Relaxed point defects in MgZn7O8 (P3m1)

Each is one defect in a periodic cell, named by the atoms that it adds and removes. Nearby atoms may have rearranged, and its site needn't be the most stable one. Unless it was free, the lattice is the bulk crystal's, which may come from another functional.

Mg in place of one O atom (Mg7O47Zn42, charge +2), relaxed in r2SCAN:
96
Lattice="0 0 10.3981 9.7171 5.6102 0 0 11.2203 0" pbc="T T T"
Mg 3.252 5.593 0.02
Zn 6.479 5.613 0.006
Zn 1.618 8.414 0.005
Mg 0.022 11.22 0.022
Zn 3.258 11.182 0.006
Zn 4.906 14.029 0.006
Mg 6.486 11.217 0.077
Zn 0.219 3.605 1.764
O 1.827 2.685 1.864
O 4.675 8.304 1.911
O 8.1 14.236 1.906
O 0.015 0.091 1.997
O 3.167 5.549 1.995
O 6.498 5.706 2
O 1.539 8.347 1.999
O 3.289 11.167 2
O 4.933 14.01 1.999
O 8.092 8.567 2.091
O 6.607 11.146 2.091
O 9.581 11.142 2.094
Zn 6.17 9.215 2.514
Zn 8.063 12.49 2.514
Zn 6.462 3.849 2.634
Zn 4.793 6.463 2.617
Zn 3.129 9.311 2.628
Zn 0.029 9.445 2.617
Zn 4.89 12.139 2.621
Zn 3.306 3.698 2.664
Zn 1.564 6.488 2.678
Zn 8.116 6.619 2.68
Zn 1.685 12.119 2.665
Mg 8.211 10.215 3.386
O 6.658 9.4 4.504
O 8.146 11.964 4.501
O 1.601 0.993 4.628
O 3.178 3.725 4.626
O 1.584 6.463 4.649
O 4.874 6.54 4.582
O 0.013 9.338 4.584
O 3.273 9.334 4.595
O 4.885 12.14 4.583
O 6.521 14.925 4.599
O 8.147 6.612 4.65
Zn 4.836 2.798 5.193
Zn 1.446 2.904 5.211
Mg 3.26 5.604 5.214
Zn 6.52 5.618 5.2
Zn 1.627 8.365 5.205
Zn 4.944 8.416 5.188
Mg 0.014 11.205 5.218
Zn 3.238 11.242 5.197
Zn 8.15 13.932 5.189
Mg 6.442 11.24 5.303
Zn 0.123 5.344 5.367
Zn 8.38 8.443 5.364
O 1.619 2.816 7.228
O 3.264 5.624 7.166
O 6.506 5.602 7.172
O 1.636 8.393 7.174
O 4.906 8.419 7.159
O 0.005 11.199 7.172
O 3.276 11.221 7.168
O 6.491 11.213 7.238
O 4.882 13.994 7.165
O 8.128 13.977 7.16
O 0.02 5.579 7.318
O 8.133 8.417 7.318
Zn 3.287 3.753 7.747
Zn 1.637 12.127 7.748
Zn 6.498 14.943 7.747
Zn 4.89 6.536 7.793
Zn 8.114 6.502 7.835
Zn 1.669 6.55 7.836
Zn 0.025 9.332 7.796
Zn 3.252 9.347 7.752
Zn 6.481 9.349 7.863
Zn 8.104 12.148 7.864
Zn 4.859 12.157 7.87
Zn 0.041 3.717 7.963
O 3.325 3.771 9.733
O 6.481 3.767 9.732
O 3.222 9.335 9.738
O 1.635 12.072 9.734
O 1.64 6.527 9.825
O 4.853 6.507 9.772
O 8.124 6.536 9.825
O 0.027 9.374 9.775
O 6.445 9.367 9.859
O 4.887 12.14 9.852
O 8.071 12.173 9.861
O 0.045 3.713 10.016
Zn 1.843 2.681 10.229
Zn 4.806 8.365 10.316
Zn 8.104 14.097 10.313
Zn 8.008 8.372 10.381
Zn 9.714 11.318 10.392

Mg in place of one O atom (Mg7O47Zn42, charge +4), loosely relaxed in r2SCAN:
96
Lattice="0 0 10.3981 9.7171 5.6102 0 0 11.2203 0" pbc="T T T"
Mg 3.268 5.598 0.031
Mg 0.027 11.206 0.033
Zn 3.276 11.183 -0.001
Mg 6.472 11.221 0.101
Zn 0.214 3.615 1.724
O 1.81 2.693 1.884
O 4.668 8.287 1.905
O 8.109 14.249 1.905
O 0.02 0.082 1.999
O 3.181 5.549 1.995
O 6.485 5.705 1.979
O 1.532 8.355 1.981
O 3.311 11.166 1.985
O 4.937 13.989 1.984
O 8.115 8.574 2.143
O 6.62 11.134 2.114
O 9.585 11.125 2.144
Zn 6.178 9.184 2.445
Zn 8.085 12.491 2.44
Zn 3.321 3.697 2.608
Zn 6.453 3.846 2.574
Zn 1.582 6.497 2.612
Zn 4.796 6.459 2.616
Zn 8.11 6.6 2.612
Zn 3.128 9.312 2.57
Zn 0.035 9.447 2.616
Zn 1.7 12.102 2.61
Zn 4.894 12.134 2.623
Mg 8.146 10.256 3.351
O 3.297 9.339 4.542
O 6.666 9.411 4.502
O 8.138 11.96 4.503
O 6.51 14.915 4.544
O 3.261 3.748 4.588
O 1.637 6.538 4.595
O 4.885 6.537 4.585
O 8.113 6.525 4.593
O 0.013 9.327 4.587
O 1.626 12.125 4.59
O 4.889 12.139 4.588
Zn 6.472 5.54 5.19
Mg 3.257 5.611 5.204
Zn 4.854 8.387 5.192
Zn 1.676 8.457 5.188
Mg 0.008 11.2 5.207
Zn 3.285 11.184 5.194
Zn 4.904 14.006 5.195
Zn 8.107 14.038 5.192
Mg 6.431 11.244 5.323
Zn 2.005 2.579 5.386
Zn 0.056 6.111 5.516
Zn 7.707 8.117 5.509
O 4.922 8.423 7.146
O 8.126 13.959 7.147
O 1.633 2.797 7.248
O 3.256 5.617 7.155
O 6.519 5.608 7.155
O 1.64 8.378 7.153
O 3.267 11.217 7.159
O 4.875 14 7.159
O 9.715 16.814 7.158
O 0.003 5.608 7.334
O 8.106 8.419 7.33
O 6.488 11.212 7.251
Zn 3.317 3.777 7.81
Zn 4.892 6.53 7.781
Zn 0.029 9.328 7.78
Zn 3.254 9.341 7.764
Zn 1.624 12.069 7.811
Zn 6.497 14.946 7.76
Zn 0.039 3.722 7.905
Zn 8.125 6.466 7.886
Zn 1.711 6.559 7.891
Zn 6.444 9.38 7.936
Zn 4.845 12.162 7.874
Zn 8.05 12.164 7.94
O 6.485 3.77 9.727
O 4.856 6.506 9.746
O 3.222 9.337 9.732
O 0.032 9.377 9.746
O 3.324 3.772 9.763
O 8.132 6.534 9.847
O 1.637 12.072 9.765
O 4.894 12.142 9.841
O 1.649 6.528 9.85
O 6.444 9.362 9.906
O 8.068 12.181 9.913
O 0.042 3.719 9.979
Zn 1.845 2.68 10.241
Zn 4.789 8.351 10.314
Zn 8.115 14.125 10.314
Zn 6.472 5.616 10.392
Zn 0.003 5.704 10.361
Zn 1.613 8.426 10.394
Zn 8.023 8.371 10.363
Zn 4.914 14.024 10.396

Mg in place of one O atom (Mg7O47Zn42, charge +3, atomic moments summing to 0.5 μB), relaxed in r2SCAN:
96
Lattice="0 0 10.3981 9.7171 5.6102 0 0 11.2203 0" pbc="T T T"
Mg 3.263 5.595 0.025
Mg 0.024 11.21 0.028
Zn 3.267 11.182 0
Zn 4.909 14.024 0
Mg 6.477 11.221 0.092
Zn 0.224 3.608 1.757
O 1.825 2.685 1.867
O 4.686 8.3 1.913
O 8.106 14.235 1.909
O 0.015 0.079 1.995
O 3.184 5.553 1.991
O 6.488 5.698 1.983
O 1.54 8.356 1.986
O 3.303 11.163 1.987
O 4.935 13.995 1.987
O 8.107 8.571 2.117
O 6.617 11.143 2.105
O 9.585 11.132 2.118
Zn 6.192 9.217 2.468
Zn 8.074 12.475 2.464
Zn 3.316 3.701 2.622
Zn 6.459 3.842 2.6
Zn 1.578 6.492 2.625
Zn 4.803 6.465 2.619
Zn 8.109 6.607 2.627
Zn 3.136 9.308 2.597
Zn 0.031 9.439 2.62
Zn 1.692 12.104 2.621
Zn 4.894 12.133 2.62
Mg 8.233 10.206 3.432
O 6.647 9.405 4.508
O 8.136 11.983 4.506
O 1.609 0.94 4.595
O 3.24 3.74 4.597
O 1.634 6.524 4.602
O 4.881 6.544 4.587
O 8.114 6.541 4.604
O 0.014 9.332 4.588
O 3.29 9.341 4.566
O 4.88 12.132 4.585
O 6.513 14.913 4.569
Mg 3.262 5.61 5.205
Zn 6.481 5.562 5.196
Zn 1.659 8.425 5.194
Zn 4.9 8.41 5.188
Mg 0.004 11.201 5.208
Zn 3.251 11.211 5.194
Zn 4.879 13.999 5.194
Zn 8.127 13.993 5.192
Zn 1.751 2.731 5.296
Mg 6.435 11.245 5.312
Zn 0.084 5.797 5.443
Zn 7.982 8.252 5.441
O 1.624 2.804 7.238
O 3.253 5.62 7.159
O 6.512 5.606 7.164
O 1.639 8.385 7.163
O 4.912 8.423 7.153
O 3.267 11.219 7.162
O 6.486 11.214 7.243
O 4.876 13.997 7.162
O 8.123 13.973 7.155
O 9.713 16.814 7.162
O 0.008 5.605 7.344
O 8.112 8.412 7.343
Zn 3.302 3.764 7.784
Zn 4.889 6.535 7.781
Zn 0.027 9.329 7.784
Zn 3.253 9.344 7.761
Zn 1.626 12.091 7.786
Zn 6.495 14.946 7.756
Zn 0.035 3.724 7.921
Zn 8.117 6.476 7.879
Zn 1.693 6.56 7.88
Zn 6.456 9.369 7.905
Zn 4.847 12.16 7.871
Zn 8.065 12.165 7.909
O 3.323 3.77 9.749
O 6.482 3.767 9.73
O 3.225 9.334 9.736
O 1.645 6.528 9.849
O 4.854 6.507 9.752
O 8.128 6.536 9.848
O 0.027 9.375 9.756
O 1.635 12.072 9.752
O 4.89 12.14 9.843
O 6.445 9.365 9.886
O 8.068 12.179 9.89
O 0.045 3.719 9.992
Zn 1.836 2.684 10.231
Zn 4.799 8.354 10.32
Zn 8.109 14.113 10.318
Zn 6.473 5.614 10.395
Zn 1.615 8.424 10.397
Zn 8.022 8.377 10.379
Zn 9.715 11.315 10.382

Zn in place of one O atom (Mg6O47Zn43, charge +2), relaxed in r2SCAN:
96
Lattice="0 0 10.3981 9.7171 5.6102 0 0 11.2203 0" pbc="T T T"
Zn 1.613 2.82 0
Zn 4.819 8.433 0.015
Zn 8.061 8.435 0.044
Zn 9.691 11.266 0.045
Zn 8.077 14.078 0.019
Mg 6.441 11.258 0.073
O 3.253 5.624 1.912
O 6.458 5.605 1.91
O 1.629 8.465 1.907
O 0.012 11.223 1.912
O 1.57 2.847 1.991
O 4.82 2.794 1.98
O 4.871 8.447 2.001
O 8.067 8.423 2.043
O 3.246 11.279 1.975
O 6.424 11.264 2.047
O 9.704 11.272 2.045
O 8.083 14.024 2.003
Zn 8.089 6.494 2.5
Zn 1.672 6.608 2.496
Zn 1.597 0.961 2.572
Zn 3.211 3.774 2.573
Zn 6.447 3.753 2.556
Zn 4.865 6.557 2.567
Zn 0.002 9.359 2.565
Zn 3.233 9.394 2.554
Zn 9.684 9.388 2.616
Zn 6.462 9.39 2.654
Zn 4.804 12.201 2.711
Zn 8.06 12.177 2.655
O 8.115 6.359 4.496
O 1.801 6.644 4.494
O 3.297 9.462 4.545
O 6.417 14.877 4.546
O 1.62 0.967 4.565
O 3.222 3.74 4.566
O 4.913 6.588 4.556
O 0.003 9.302 4.553
O 6.549 9.508 4.687
O 9.577 9.45 4.66
O 8.005 12.041 4.687
Zn 0.221 5.817 5.016
Zn 8.061 8.142 5.008
Zn 5.95 11.536 4.968
Zn 3.328 11.359 5.115
Zn 4.792 13.896 5.115
Zn 1.565 2.848 5.183
Zn 6.448 5.523 5.175
Mg 3.326 5.615 5.172
Zn 1.693 8.508 5.176
Zn 4.881 8.459 5.181
Mg 0.05 11.16 5.174
Zn 8.079 14.011 5.178
Mg 7.971 10.378 5.986
O 8.044 8.589 7.044
O 3.186 5.615 7.133
O 6.457 5.668 7.148
O 9.689 5.68 7.134
O 1.572 8.425 7.149
O 6.506 11.219 7.052
O 9.555 11.212 7.05
O 3.25 11.26 7.099
O 4.847 14.015 7.096
O 1.596 2.836 7.157
O 4.808 8.434 7.152
O 8.064 14.089 7.15
Zn 8.069 6.636 7.749
Zn 1.627 0.957 7.772
Zn 3.243 3.74 7.776
Zn 6.428 3.79 7.771
Zn 1.553 6.544 7.753
Zn 4.804 6.562 7.779
Zn 3.189 9.39 7.761
Zn 4.859 12.168 7.797
Zn 9.688 15.023 7.775
Zn 0.042 3.734 7.876
Zn 6.336 9.337 7.905
Zn 8.046 12.314 7.903
O 1.606 0.962 9.749
O 6.448 3.755 9.747
O 1.577 6.547 9.732
O 4.819 6.583 9.75
O 8.09 6.603 9.728
O 3.227 9.398 9.741
O 9.679 15 9.746
O 3.22 3.759 9.752
O 6.455 9.404 9.828
O 9.681 9.386 9.812
O 4.876 12.167 9.75
O 8.051 12.176 9.827
Mg 3.215 5.628 10.341
Zn 6.454 5.646 10.319
Mg 9.704 5.644 10.341
Zn 1.593 8.447 10.316
Zn 4.827 2.814 10.386
Zn 3.235 11.272 10.38

Zn in place of one O atom (Mg6O47Zn43, charge +4), relaxed in r2SCAN:
96
Lattice="0 0 10.3981 9.7171 5.6102 0 0 11.2203 0" pbc="T T T"
Mg 3.246 5.621 0.032
Mg 6.469 11.231 0.032
Mg -0.001 11.174 0.057
Zn 9.716 9.577 1.739
O 6.315 5.518 1.923
O 3.399 11.129 1.923
O 9.716 11.421 1.888
O 3.175 5.575 1.997
O 4.939 8.365 1.976
O 1.634 8.468 1.976
O 6.539 11.185 1.997
O 4.777 13.977 1.977
O 8.082 14.078 1.977
O 1.481 2.735 2.148
O 9.715 5.684 2.058
O 8.234 8.345 2.146
Zn 7.885 6.345 2.437
Zn 1.829 11.954 2.439
Zn 3.2 3.719 2.614
Zn 4.778 6.523 2.613
Zn 1.632 6.611 2.608
Zn -0.001 9.341 2.611
Zn 3.312 9.273 2.562
Zn 6.515 9.33 2.614
Zn 4.937 12.134 2.612
Zn 8.082 12.22 2.608
Zn 6.404 14.883 2.564
Zn -0.001 2.023 3.449
O 1.478 1.049 4.522
O 6.498 3.776 4.538
O 8.241 6.662 4.525
O 3.222 9.384 4.536
O 3.251 3.753 4.592
O 1.638 6.543 4.588
O 4.868 6.555 4.584
O 0.001 9.365 4.579
O 6.467 9.364 4.591
O 4.849 12.167 4.583
O 8.079 12.151 4.588
Mg 3.253 5.618 5.206
Zn 6.446 5.595 5.191
Zn 4.798 8.422 5.19
Zn 1.631 8.454 5.186
Zn 3.278 11.2 5.194
Mg 6.464 11.228 5.205
Zn 4.922 14.033 5.19
Zn 8.09 14.062 5.186
Mg 0.001 11.151 5.314
Zn 0 6.028 5.382
Zn 2.056 2.625 5.497
Zn 7.665 8.24 5.499
O 6.515 5.644 7.143
O 3.201 11.255 7.144
O 4.839 2.822 7.155
O -0.001 5.605 7.247
O 3.256 5.606 7.156
O 1.616 8.421 7.151
O 4.877 8.431 7.155
O -0.001 11.211 7.245
O 6.458 11.216 7.155
O 8.1 14.03 7.15
O 1.619 2.8 7.324
O 8.096 8.411 7.327
Zn 6.476 3.745 7.767
Zn 1.688 6.575 7.81
Zn 4.865 6.563 7.79
Zn 3.241 9.355 7.768
Zn 4.85 12.174 7.791
Zn 8.026 12.184 7.81
Zn 9.716 14.916 7.849
Zn 0 3.76 7.904
Zn 3.3 3.797 7.886
Zn 8.107 6.487 7.917
Zn 6.413 9.407 7.887
Zn 1.609 12.098 7.916
O 3.265 9.329 9.734
O 6.455 14.939 9.734
O 3.234 3.755 9.847
O 4.833 6.537 9.755
O 1.688 6.575 9.763
O 0.001 9.345 9.814
O 6.484 9.366 9.847
O 4.883 12.148 9.755
O 8.029 12.184 9.763
O 8.099 6.497 9.89
O 1.616 12.107 9.889
O 0.001 3.77 9.975
Zn 0 5.849 10.25
Zn 1.69 2.747 10.348
Zn 6.405 5.564 10.331
Zn 8.029 8.358 10.347
Zn 3.31 11.175 10.331
Zn 1.645 8.44 10.391
Zn 4.859 8.385 10.391
Zn 4.861 13.996 10.391
Zn 8.076 14.049 10.392

Zn in place of one O atom (Mg6O47Zn43, charge +3, atomic moments summing to 0.6 μB), relaxed in r2SCAN:
96
Lattice="0 0 10.3981 9.7171 5.6102 0 0 11.2203 0" pbc="T T T"
Mg 3.251 5.611 0.024
Mg -0.001 11.16 0.026
Mg 6.465 11.222 0.024
Zn 0.001 3.966 1.76
O 0 5.819 1.88
O 4.8 2.773 1.979
O 3.203 5.576 1.99
O 6.394 5.561 1.958
O 1.65 8.445 1.97
O 4.918 8.382 1.979
O 3.322 11.173 1.959
O 6.513 11.187 1.99
O 8.069 14.055 1.971
O 9.716 16.813 2.001
O 1.503 2.746 2.099
O 8.216 8.355 2.103
Zn 8.001 6.376 2.513
Zn 1.713 11.987 2.512
Zn 3.205 3.716 2.612
Zn 4.815 6.527 2.61
Zn 1.65 6.596 2.608
Zn 0.001 9.301 2.601
Zn 3.299 9.307 2.581
Zn 6.512 9.326 2.613
Zn 4.902 12.138 2.61
Zn 8.066 12.205 2.608
Zn 6.419 14.916 2.582
Zn 9.715 8.003 3.714
O 1.507 1.015 4.543
O 8.207 6.624 4.544
O 3.247 3.748 4.593
O 6.496 3.772 4.558
O 1.636 6.517 4.586
O 4.867 6.552 4.582
O 0 9.337 4.575
O 3.222 9.383 4.558
O 6.466 9.359 4.593
O 8.079 12.127 4.586
O 4.848 12.164 4.582
Mg 3.265 5.611 5.203
Zn 6.472 5.62 5.191
Zn 1.63 8.424 5.182
Zn 4.812 8.419 5.193
Zn 3.243 11.232 5.19
Mg 6.45 11.222 5.204
Zn 4.903 14.03 5.193
Zn 8.089 14.034 5.183
Mg -0.001 11.144 5.27
Zn 9.716 11.496 5.319
Zn 1.881 2.744 5.442
Zn 7.829 8.353 5.444
O 1.623 8.41 7.149
O 8.094 14.019 7.149
O 4.849 2.808 7.163
O 0 5.596 7.225
O 3.261 5.593 7.157
O 6.506 5.63 7.153
O 4.868 8.417 7.164
O 0 11.199 7.211
O 3.211 11.24 7.152
O 6.454 11.203 7.158
O 1.615 2.805 7.323
O 8.101 8.415 7.324
Zn 6.477 3.742 7.774
Zn 1.681 6.559 7.79
Zn 4.869 6.55 7.799
Zn 0 9.3 7.818
Zn 3.24 9.352 7.774
Zn 4.846 12.161 7.8
Zn 8.034 12.169 7.791
Zn 0 3.76 7.923
Zn 3.295 3.77 7.873
Zn 8.108 6.491 7.88
Zn 6.42 9.38 7.874
Zn 1.609 12.101 7.879
O 6.458 3.73 9.746
O 1.692 6.567 9.75
O 3.263 9.341 9.746
O 3.236 3.746 9.838
O 4.843 6.532 9.768
O 0.001 9.324 9.785
O 6.483 9.356 9.839
O 1.61 12.103 9.85
O 4.874 12.143 9.768
O 8.026 12.176 9.75
O 8.106 6.493 9.851
O 0.001 3.777 9.975
Zn 0 5.843 10.246
Zn 1.69 2.732 10.358
Zn 6.429 5.578 10.371
Zn 8.03 8.344 10.359
Zn 1.647 8.431 10.386
Zn 4.855 8.386 10.393
Zn 3.288 11.189 10.371
Zn 4.865 13.996 10.394
Zn 8.075 14.04 10.387
